Relaxed structures from a DFT study of an O vacancy in a stack of monoclinic HfO2(010) between Pt(111) electrodes

They can include metastable forms and reference structures, such as a clean host or a free molecule. Learned potentials proposed many of the starting structures, and made any amorphous part.

A periodic cell (Hf56O111Pt80), relaxed in r2SCAN:
247
Lattice="10.9768 0 0 3.1423 9.7328 0 -0.1696 0.1661 30.4492" pbc="T T T"
Pt 11.889 4.755 0.009
Pt 9.371 9.613 0.017
Pt 7.587 2.183 0.063
Pt 10.323 2.313 0.067
Pt 9.088 4.794 0.069
Pt 5.197 7.154 0.104
Pt 10.607 7.241 0.06
Pt 3.836 9.675 0.136
Pt 2.395 7.188 0.183
Pt 3.482 1.464 2.236
Pt 2.193 3.909 2.232
Pt 4.94 3.866 2.229
Pt 0.743 1.518 2.335
Pt 7.7 3.862 2.33
Pt 3.713 6.298 2.314
Pt 6.464 6.304 2.272
Pt 7.917 8.745 2.348
Pt 5.166 8.801 2.323
Pt 6.181 1.441 2.363
Pt 8.96 1.448 2.44
Pt 10.437 3.912 2.361
Pt 9.188 6.329 2.362
Pt 11.925 6.351 2.408
Pt 13.392 8.777 2.437
Pt 10.648 8.79 2.452
Pt 3.565 3.022 4.493
Pt 5.058 5.451 4.537
Pt 2.099 0.601 4.611
Pt 4.836 0.587 4.635
Pt 6.321 3.005 4.58
Pt 11.806 3.036 4.624
Pt 2.329 5.464 4.6
Pt 7.807 5.477 4.583
Pt 6.517 7.897 4.572
Pt 10.339 0.602 4.72
Pt 9.071 3.045 4.692
Pt 10.552 5.476 4.692
Pt 3.787 7.897 4.663
Pt 9.287 7.912 4.66
Pt 12.042 7.91 4.725
Pt 7.604 0.61 4.76
Pt 4.929 2.152 6.835
Pt 3.683 4.621 6.785
Pt 6.479 4.625 6.775
Pt 5.177 7.058 6.847
Pt 2.201 2.152 6.877
Pt 11.909 4.624 6.912
Pt 7.96 7.033 6.873
Pt 6.606 9.418 6.905
Pt 7.742 2.215 6.995
Pt 10.438 2.172 7.007
Pt 9.191 4.616 6.975
Pt 2.45 7.053 7.022
Pt 10.661 7.069 6.986
Pt 3.864 9.461 6.969
Pt 9.354 9.481 7.002
Pt 12.113 9.477 7.084
Pt 5.115 3.829 8.964
Pt 3.539 1.229 9.133
Pt 2.375 3.818 9.059
Pt 6.536 6.207 9.09
Pt 0.724 1.216 9.207
Pt 6.353 1.421 9.155
Pt 3.811 6.273 9.245
Pt 7.895 3.914 9.341
Pt 12.053 6.232 9.307
Pt 7.927 8.489 9.265
Pt 10.717 8.662 9.323
Pt 10.585 3.813 9.396
Pt 5.188 8.588 9.422
Pt 9.375 6.216 9.519
Pt 13.45 8.613 9.541
Pt 9.038 1.361 9.595
O 6.336 1.801 11.134
O 2.429 3.688 11.09
O 3.584 0.949 11.171
O 4.37 5.979 11.224
O 0.881 1.259 11.255
O 7.547 4.387 11.425
O 10.278 8.846 11.419
O 7.752 7.984 11.462
Hf 11.53 3.133 11.703
Hf 6.347 6.147 11.789
Hf 12.326 8.824 11.922
Hf 5.327 0.271 11.981
Hf 7.947 2.542 12.163
Hf 9.563 6.978 12.187
Hf 5.256 9.675 12.201
Hf 3.497 4.638 12.471
O 11.657 7.141 12.74
O 9.978 2.485 12.865
O 5.486 4.771 13.074
O 3.017 8.994 13.217
O 8.529 0.469 13.345
O 5.436 7.751 13.28
O 3.784 0.115 13.404
O 1.456 4.081 13.388
O 7.766 6.434 13.41
O 6.17 1.571 13.5
O 10.064 5.398 13.458
O 3.829 2.987 13.628
O 1.426 1.266 13.696
O 2.985 6.082 13.748
O 9.251 8.559 13.667
O 7.763 3.479 13.944
Hf 10.392 1.068 14.319
Hf 11.934 5.848 14.369
Hf 5.697 3.353 14.516
Hf 7.28 8.223 14.487
Hf 3.844 7.599 14.757
Hf 7.004 0.272 14.92
Hf 2.294 2.662 14.922
Hf 8.572 5.087 14.878
O 12.761 7.447 15.445
O 11.192 2.533 15.556
O 6.524 4.918 15.603
O 8.176 9.697 15.74
O 8.896 0.814 15.897
O 5.735 8.084 15.91
O 3.412 9.337 15.946
O 1.833 4.466 16.001
O 10.475 5.689 15.972
O 8.111 6.868 16.04
O 6.535 1.993 16.106
O 4.207 3.2 16.081
O 4.135 6.182 16.326
O 2.631 1.248 16.378
O 10.476 8.584 16.39
O 8.888 3.772 16.451
Hf 10.918 3.884 17.036
Hf 6.144 6.26 16.983
Hf 12.501 8.731 16.965
Hf 4.633 1.382 17.095
Hf 8.105 2.241 17.48
Hf 3.355 4.645 17.465
Hf 9.656 7.078 17.475
Hf 4.918 9.492 17.457
O 10.107 2.378 18.198
O 5.364 4.793 18.197
O 11.66 7.242 18.162
O 6.921 9.653 18.32
O 1.46 4.063 18.531
O 7.695 6.438 18.512
O 3.047 8.939 18.491
O 8.564 0.414 18.563
O 6.149 1.579 18.618
O 10.077 5.304 18.623
O 5.35 7.665 18.563
O 3.817 2.846 18.651
O 1.468 1.154 18.932
O 7.706 3.524 19.012
O 3.011 6.006 18.971
O 9.212 8.473 19.075
Hf 7.182 8.086 19.549
Hf 10.476 1 19.63
Hf 5.684 3.431 19.648
Hf 11.973 5.864 19.638
Hf 7.128 0.233 19.979
Hf 2.305 2.654 20.081
Hf 8.554 5.06 20.109
Hf 3.806 7.53 20.059
O 12.756 7.439 20.729
O 11.316 2.441 20.837
O 6.532 4.915 20.808
O 8.9 0.81 21.085
O 10.433 5.677 21.125
O 5.773 8.082 21.069
O 6.343 1.74 21.242
O 4.185 3.294 21.163
O 1.813 4.465 21.175
O 8.087 6.898 21.184
O 3.433 9.323 21.179
O 2.849 1.147 21.4
O 8.896 3.645 21.494
O 4.165 6.205 21.551
O 10.34 8.692 21.579
Hf 10.886 3.88 22.243
Hf 6.183 6.322 22.27
Hf 12.468 8.787 22.255
Hf 4.607 1.598 22.458
Hf 4.974 9.503 22.641
Hf 8.054 2.193 22.735
Hf 3.322 4.705 22.653
Hf 9.639 7.138 22.69
O 11.657 7.25 23.315
O 7.11 9.595 23.264
O 10.051 2.369 23.369
O 5.319 4.838 23.387
O 1.438 4.093 23.706
O 10.065 5.305 23.7
O 7.744 6.606 23.718
O 5.379 7.755 23.714
O 3.031 8.943 23.67
O 8.481 0.415 23.767
O 3.782 2.893 23.75
O 6.176 1.678 23.894
O 7.682 3.696 23.987
O 1.549 1.157 24.07
O 2.984 6.053 24.103
O 9.438 8.377 24.353
Hf 10.438 0.976 24.825
Hf 11.963 5.887 24.813
Hf 5.714 3.512 24.893
Hf 7.369 8.356 24.909
Hf 8.54 5.179 25.19
Hf 3.867 7.504 25.247
Hf 2.286 2.711 25.322
Hf 7.049 0.209 25.5
O 6.58 5.023 25.875
O 11.289 2.435 25.961
O 8.167 9.864 26.022
O 12.852 7.234 26.103
O 8.933 0.729 26.213
O 4.192 3.169 26.223
O 10.356 5.719 26.173
O 5.753 8.145 26.182
O 8.923 3.555 26.307
O 3.421 9.258 26.267
O 1.743 4.452 26.363
O 8.086 6.943 26.559
O 6.551 2.061 26.709
O 4.253 6.057 26.659
O 2.616 1.352 26.758
O 10.57 8.574 27.103
Hf 10.697 3.831 27.345
Hf 4.566 1.559 27.49
Hf 6.227 6.355 27.481
Hf 12.64 9.066 27.617
Hf 2.623 5.65 27.842
Hf 5.003 9.464 27.766
Hf 7.779 3.186 28.018
Hf 9.782 6.857 27.973
O 8.955 4.969 28.341
O 6.325 4.581 28.378
O 11.493 5.489 28.366
O 6.927 9.629 28.413
O 9.719 2.501 28.486
O 5.025 7.575 28.545
O 0.114 0.211 28.591
O 2.255 7.427 28.586
Pt 4.723 2.401 30.09
Pt 3.417 4.796 30.19
Pt 1.984 2.481 30.265
Pt 7.762 7.346 30.295
Pt 6.092 4.77 30.44
Pt 11.862 9.732 30.436
Pt 6.523 9.818 30.444

A periodic cell (Hf56O111Pt80), relaxed in r2SCAN:
247
Lattice="10.9768 0 0 3.1423 9.7328 0 -0.1696 0.1661 30.4492" pbc="T T T"
Pt 7.543 2.256 0.045
Pt 6.23 4.655 0.006
Pt 9.326 9.667 0.029
Pt 10.284 2.368 0.061
Pt 9.072 4.84 0.056
Pt 5.159 7.191 0.088
Pt 2.371 7.252 0.117
Pt 10.562 7.286 0.056
Pt 11.989 9.65 0.105
Pt 3.86 9.726 0.198
Pt 3.458 1.478 2.239
Pt 2.169 3.95 2.229
Pt 4.901 3.897 2.223
Pt 7.67 3.897 2.333
Pt 10.414 3.929 2.344
Pt 3.668 6.342 2.279
Pt 6.428 6.33 2.268
Pt 5.144 8.814 2.35
Pt 0.722 1.544 2.384
Pt 6.157 1.476 2.361
Pt 9.154 6.346 2.361
Pt 11.892 6.387 2.386
Pt 7.891 8.767 2.353
Pt 13.362 8.81 2.449
Pt 8.929 1.492 2.468
Pt 10.607 8.811 2.471
Pt 3.539 3.039 4.492
Pt 5.026 5.473 4.522
Pt 2.076 0.62 4.634
Pt 4.811 0.603 4.632
Pt 6.294 3.028 4.576
Pt 11.782 3.059 4.636
Pt 2.302 5.483 4.577
Pt 7.779 5.495 4.588
Pt 6.492 7.911 4.577
Pt 10.311 0.62 4.744
Pt 9.049 3.071 4.702
Pt 10.528 5.492 4.681
Pt 3.758 7.913 4.665
Pt 9.258 7.923 4.672
Pt 12.013 7.926 4.726
Pt 7.575 0.631 4.768
Pt 4.91 2.167 6.831
Pt 3.662 4.636 6.776
Pt 6.456 4.638 6.774
Pt 5.155 7.064 6.845
Pt 2.184 2.166 6.888
Pt 11.89 4.641 6.907
Pt 7.937 7.045 6.878
Pt 6.586 9.428 6.909
Pt 7.724 2.233 7
Pt 10.421 2.188 7.02
Pt 9.172 4.634 6.977
Pt 2.428 7.064 7.015
Pt 10.639 7.084 6.987
Pt 3.843 9.468 6.979
Pt 9.333 9.497 7.004
Pt 12.092 9.49 7.09
Pt 5.101 3.836 8.962
Pt 3.527 1.241 9.137
Pt 2.359 3.829 9.056
Pt 6.524 6.215 9.091
Pt 0.715 1.226 9.215
Pt 6.34 1.43 9.156
Pt 3.801 6.278 9.241
Pt 7.882 3.92 9.343
Pt 12.039 6.241 9.302
Pt 7.915 8.499 9.266
Pt 10.707 8.671 9.325
Pt 10.573 3.823 9.399
Pt 5.177 8.595 9.421
Pt 9.361 6.224 9.515
Pt 13.441 8.62 9.538
Pt 9.029 1.368 9.597
O 6.329 1.802 11.135
O 2.419 3.7 11.084
O 3.583 0.95 11.172
O 4.368 5.973 11.22
O 0.883 1.263 11.258
O 7.545 4.382 11.423
O 10.279 8.843 11.418
O 7.751 7.981 11.465
Hf 11.524 3.135 11.706
Hf 6.346 6.145 11.792
Hf 12.329 8.817 11.925
Hf 5.327 0.266 11.982
Hf 7.947 2.535 12.162
Hf 9.563 6.973 12.19
Hf 5.256 9.671 12.203
Hf 3.5 4.63 12.47
O 11.658 7.133 12.738
O 9.978 2.476 12.868
O 5.487 4.769 13.075
O 3.024 8.985 13.21
O 8.534 0.459 13.344
O 5.441 7.742 13.275
O 3.787 0.108 13.405
O 1.461 4.07 13.389
O 7.772 6.425 13.409
O 6.179 1.562 13.497
O 10.07 5.388 13.453
O 3.835 2.978 13.621
O 1.432 1.255 13.697
O 2.987 6.075 13.742
O 9.258 8.55 13.664
O 7.767 3.473 13.939
Hf 10.399 1.056 14.32
Hf 11.94 5.837 14.368
Hf 5.704 3.345 14.514
Hf 7.288 8.214 14.485
Hf 3.852 7.586 14.757
Hf 7.012 0.26 14.921
Hf 2.304 2.651 14.922
Hf 8.58 5.077 14.879
O 12.77 7.434 15.445
O 11.204 2.519 15.555
O 6.536 4.905 15.602
O 8.186 9.685 15.736
O 8.906 0.8 15.896
O 5.744 8.071 15.905
O 3.422 9.324 15.94
O 1.843 4.455 15.998
O 10.484 5.677 15.969
O 8.121 6.858 16.037
O 6.546 1.983 16.102
O 4.217 3.188 16.073
O 4.148 6.168 16.317
O 2.643 1.235 16.373
O 8.901 3.756 16.444
O 10.486 8.571 16.387
Hf 10.929 3.871 17.035
Hf 6.157 6.249 16.982
Hf 12.511 8.717 16.966
Hf 4.645 1.371 17.093
Hf 8.119 2.225 17.478
Hf 3.367 4.633 17.463
Hf 9.668 7.065 17.477
Hf 4.931 9.479 17.453
O 10.12 2.363 18.195
O 5.376 4.782 18.194
O 11.668 7.232 18.165
O 6.934 9.64 18.314
O 1.474 4.047 18.526
O 7.711 6.424 18.509
O 3.06 8.924 18.484
O 8.579 0.401 18.563
O 6.166 1.565 18.612
O 3.831 2.832 18.641
O 10.091 5.289 18.618
O 5.365 7.652 18.554
O 1.481 1.139 18.925
O 7.725 3.51 19.004
O 3.019 5.999 18.956
O 9.226 8.461 19.074
Hf 7.197 8.073 19.544
Hf 10.49 0.98 19.628
Hf 5.706 3.417 19.642
Hf 11.987 5.847 19.638
Hf 7.144 0.218 19.982
Hf 2.322 2.636 20.073
Hf 8.572 5.039 20.113
Hf 3.825 7.514 20.055
O 12.777 7.417 20.734
O 11.334 2.418 20.83
O 6.558 4.892 20.807
O 8.917 0.786 21.091
O 4.211 3.271 21.148
O 10.448 5.654 21.122
O 5.789 8.072 21.058
O 6.366 1.724 21.235
O 1.83 4.442 21.167
O 8.103 6.881 21.181
O 3.451 9.306 21.172
O 2.864 1.138 21.395
O 8.916 3.616 21.491
O 4.204 6.165 21.511
O 10.353 8.677 21.581
Hf 10.898 3.844 22.242
Hf 6.201 6.314 22.26
Hf 12.483 8.765 22.258
Hf 4.633 1.583 22.448
Hf 3.352 4.678 22.631
Hf 4.989 9.502 22.637
Hf 8.084 2.167 22.75
Hf 9.659 7.117 22.688
O 7.139 9.575 23.241
O 11.665 7.229 23.309
O 10.077 2.338 23.375
O 5.348 4.832 23.39
O 3.808 2.878 23.739
O 1.464 4.048 23.701
O 10.077 5.274 23.688
O 7.76 6.587 23.719
O 5.396 7.748 23.688
O 3.047 8.934 23.657
O 8.506 0.388 23.799
O 6.199 1.666 23.881
O 7.71 3.678 23.991
O 3 6.054 24.017
O 1.579 1.14 24.084
O 9.462 8.349 24.364
Hf 11.994 5.831 24.778
Hf 10.462 0.938 24.866
Hf 5.736 3.488 24.875
Hf 7.397 8.352 24.885
Hf 8.57 5.168 25.186
Hf 3.856 7.508 25.213
Hf 2.306 2.713 25.334
Hf 7.081 0.179 25.524
O 6.629 4.948 25.926
O 11.307 2.429 25.986
O 12.913 7.09 26.043
O 8.18 9.859 26.004
O 4.222 3.138 26.203
O 10.384 5.702 26.168
O 5.783 8.116 26.15
O 3.456 9.26 26.248
O 8.947 0.757 26.255
O 8.963 3.557 26.31
O 1.761 4.443 26.4
O 4.279 6.043 26.603
O 8.107 6.923 26.562
O 6.564 2.049 26.715
O 2.635 1.359 26.777
O 10.562 8.64 27.148
Hf 10.715 3.815 27.38
Hf 6.208 6.355 27.441
Hf 4.58 1.543 27.485
Hf 5.033 9.428 27.703
Hf 2.564 5.884 27.759
Hf 9.831 6.891 27.928
Hf 7.746 3.245 27.977
Hf 12.559 9.562 28.011
O 9.643 2.36 28.43
O 6.315 4.628 28.417
O 8.999 4.945 28.351
O 11.495 5.537 28.356
O 6.941 9.593 28.396
O 4.957 7.542 28.517
O 13.082 7.689 28.488
O 0.279 0.352 28.632
Pt 4.68 2.462 30.079
Pt 3.382 4.893 30.149
Pt 1.97 2.568 30.339
Pt 7.723 7.382 30.317
Pt 11.698 4.989 30.44
Pt 6.491 9.871 30.427

A periodic cell (Hf56O111Pt80), relaxed in r2SCAN:
247
Lattice="10.9768 0 0 3.1423 9.7328 0 -0.1696 0.1661 30.4492" pbc="T T T"
Pt 6.255 4.655 0.003
Pt 9.353 9.663 0.032
Pt 7.57 2.249 0.059
Pt 10.31 2.366 0.062
Pt 9.096 4.837 0.06
Pt 5.184 7.191 0.096
Pt 2.393 7.251 0.124
Pt 10.586 7.284 0.059
Pt 12.018 9.644 0.088
Pt 3.879 9.725 0.213
Pt 3.476 1.476 2.245
Pt 4.922 3.896 2.223
Pt 2.188 3.95 2.229
Pt 7.69 3.893 2.334
Pt 10.433 3.928 2.345
Pt 3.688 6.34 2.283
Pt 6.449 6.326 2.271
Pt 0.741 1.544 2.389
Pt 6.174 1.472 2.363
Pt 9.174 6.343 2.362
Pt 11.911 6.385 2.387
Pt 5.162 8.811 2.358
Pt 7.909 8.762 2.355
Pt 8.948 1.487 2.466
Pt 10.627 8.809 2.468
Pt 13.379 8.807 2.451
Pt 3.554 3.04 4.491
Pt 5.041 5.471 4.522
Pt 2.09 0.618 4.637
Pt 4.824 0.6 4.63
Pt 6.308 3.026 4.576
Pt 11.798 3.06 4.636
Pt 2.316 5.483 4.579
Pt 7.794 5.491 4.587
Pt 6.507 7.907 4.58
Pt 10.324 0.62 4.742
Pt 9.063 3.069 4.7
Pt 10.543 5.492 4.681
Pt 3.771 7.911 4.666
Pt 9.272 7.921 4.668
Pt 12.025 7.925 4.725
Pt 7.589 0.629 4.764
Pt 4.917 2.166 6.825
Pt 3.671 4.635 6.775
Pt 6.465 4.636 6.772
Pt 5.161 7.062 6.844
Pt 2.192 2.165 6.886
Pt 11.9 4.641 6.908
Pt 7.946 7.042 6.877
Pt 6.592 9.424 6.907
Pt 7.733 2.233 6.996
Pt 10.429 2.188 7.015
Pt 9.182 4.634 6.974
Pt 2.432 7.06 7.015
Pt 10.647 7.081 6.987
Pt 3.849 9.466 6.977
Pt 9.339 9.493 6.995
Pt 12.098 9.488 7.085
Pt 5.101 3.833 8.958
Pt 3.519 1.237 9.131
Pt 6.333 1.42 9.14
Pt 2.361 3.826 9.056
Pt 6.522 6.211 9.085
Pt 0.709 1.222 9.21
Pt 3.798 6.274 9.239
Pt 7.88 3.916 9.336
Pt 12.038 6.237 9.313
Pt 7.909 8.494 9.263
Pt 10.7 8.66 9.318
Pt 10.573 3.822 9.393
Pt 5.172 8.591 9.418
Pt 9.359 6.219 9.516
Pt 13.437 8.615 9.531
Pt 9.022 1.363 9.584
O 6.317 1.795 11.113
O 2.43 3.686 11.084
O 3.571 0.949 11.166
O 4.361 5.975 11.217
O 0.866 1.255 11.254
O 7.527 4.379 11.409
O 10.27 8.835 11.405
O 7.738 7.977 11.454
Hf 11.53 3.135 11.693
Hf 6.341 6.14 11.783
Hf 12.319 8.813 11.911
Hf 5.316 0.262 11.968
Hf 7.935 2.524 12.138
Hf 9.552 6.971 12.193
Hf 5.249 9.671 12.197
Hf 3.495 4.635 12.469
O 11.645 7.145 12.758
O 9.972 2.5 12.852
O 5.478 4.775 13.074
O 3.004 8.985 13.214
O 8.523 0.481 13.299
O 5.43 7.749 13.279
O 3.776 0.111 13.398
O 1.455 4.078 13.382
O 7.758 6.425 13.399
O 6.164 1.558 13.469
O 10.061 5.391 13.464
O 3.826 2.98 13.623
O 9.236 8.553 13.644
O 1.425 1.268 13.681
O 2.978 6.085 13.735
O 7.75 3.473 13.911
Hf 10.39 1.075 14.28
Hf 11.938 5.834 14.367
Hf 5.695 3.337 14.505
Hf 7.274 8.221 14.482
Hf 3.853 7.584 14.76
Hf 7.001 0.261 14.898
Hf 2.3 2.656 14.924
Hf 8.557 5.052 14.864
O 11.192 2.511 15.549
O 12.783 7.398 15.491
O 6.523 4.89 15.61
O 8.193 9.678 15.74
O 8.909 0.794 15.845
O 5.735 8.071 15.914
O 3.423 9.334 15.927
O 6.561 1.98 16.036
O 1.833 4.447 16.003
O 10.488 5.682 15.979
O 8.097 6.844 16.006
O 4.217 3.204 16.079
O 4.138 6.164 16.318
O 10.506 8.534 16.332
O 2.632 1.25 16.37
O 8.888 3.753 16.434
Hf 12.535 8.788 16.899
Hf 10.9 3.852 17.019
Hf 6.126 6.229 16.994
Hf 4.674 1.398 17.101
Hf 9.607 7.044 17.401
Hf 4.942 9.503 17.444
Hf 8.038 2.241 17.534
Hf 3.365 4.635 17.481
O 10.091 2.417 18.242
O 5.327 4.821 18.234
O 6.938 9.65 18.298
O 11.541 7.449 18.351
O 8.606 0.436 18.472
O 6.162 1.724 18.497
O 1.458 4.048 18.53
O 7.689 6.45 18.492
O 3.048 8.962 18.482
O 3.805 2.84 18.645
O 10.113 5.333 18.599
O 5.345 7.679 18.571
O 1.489 1.144 18.941
O 2.926 6.079 18.939
O 7.723 3.612 18.975
O 9.206 8.413 19.021
Hf 7.198 8.109 19.547
Hf 10.502 1.041 19.64
Hf 11.957 5.774 19.644
Hf 5.726 3.365 19.681
Hf 10.953 8.909 19.82
Hf 3.824 7.569 20.028
Hf 2.338 2.642 20.09
Hf 8.544 5.075 20.116
O 12.536 7.632 20.63
O 6.55 4.958 20.795
O 11.358 2.426 20.859
O 8.938 0.667 21.051
O 4.14 3.312 21.141
O 10.429 5.691 21.118
O 5.783 8.084 21.054
O 1.796 4.501 21.162
O 8.106 6.925 21.189
O 3.463 9.275 21.219
O 6.371 2.026 21.336
O 2.9 1.128 21.382
O 8.923 3.625 21.471
O 4.117 6.234 21.512
O 10.294 8.704 21.694
Hf 10.874 3.848 22.268
Hf 6.19 6.342 22.253
Hf 4.68 1.607 22.422
Hf 12.525 8.812 22.412
Hf 3.344 4.698 22.635
Hf 8.019 2.15 22.668
Hf 9.64 7.115 22.726
Hf 5.033 9.52 22.651
O 7.168 9.577 23.244
O 10.085 2.318 23.346
O 11.689 7.206 23.308
O 5.34 4.849 23.361
O 3.834 2.889 23.732
O 1.48 4.057 23.7
O 10.081 5.265 23.699
O 7.752 6.585 23.719
O 5.402 7.764 23.701
O 3.086 8.962 23.731
O 8.509 0.394 23.793
O 6.202 1.629 23.927
O 7.708 3.659 23.966
O 1.606 1.157 24.102
O 3.02 6.06 24.054
O 9.475 8.325 24.413
Hf 5.742 3.494 24.844
Hf 12.008 5.83 24.805
Hf 10.479 0.995 24.886
Hf 7.401 8.361 24.89
Hf 8.561 5.149 25.185
Hf 3.864 7.525 25.247
Hf 2.34 2.723 25.336
Hf 7.075 0.194 25.533
O 6.616 4.965 25.896
O 11.325 2.463 25.986
O 8.18 9.857 26.026
O 12.915 7.107 26.059
O 8.95 0.769 26.245
O 4.246 3.146 26.199
O 10.382 5.7 26.172
O 5.783 8.133 26.161
O 8.961 3.553 26.317
O 3.44 9.281 26.3
O 1.78 4.453 26.405
O 4.285 6.053 26.628
O 8.107 6.914 26.573
O 6.576 2.04 26.744
O 2.642 1.382 26.796
O 10.581 8.644 27.164
Hf 10.722 3.833 27.394
Hf 6.217 6.35 27.444
Hf 4.596 1.558 27.497
Hf 5.056 9.442 27.725
Hf 2.578 5.871 27.781
Hf 9.83 6.901 27.928
Hf 7.766 3.224 27.998
Hf 12.601 9.54 27.975
O 9.674 2.362 28.431
O 6.339 4.62 28.407
O 9.017 4.938 28.36
O 11.504 5.553 28.358
O 6.965 9.608 28.407
O 4.997 7.556 28.531
O 13.121 7.681 28.501
O 0.3 0.354 28.659
Pt 4.707 2.46 30.091
Pt 3.407 4.89 30.154
Pt 1.995 2.564 30.343
Pt 7.749 7.38 30.317
Pt 11.721 4.987 30.439
Pt 6.517 9.869 30.438
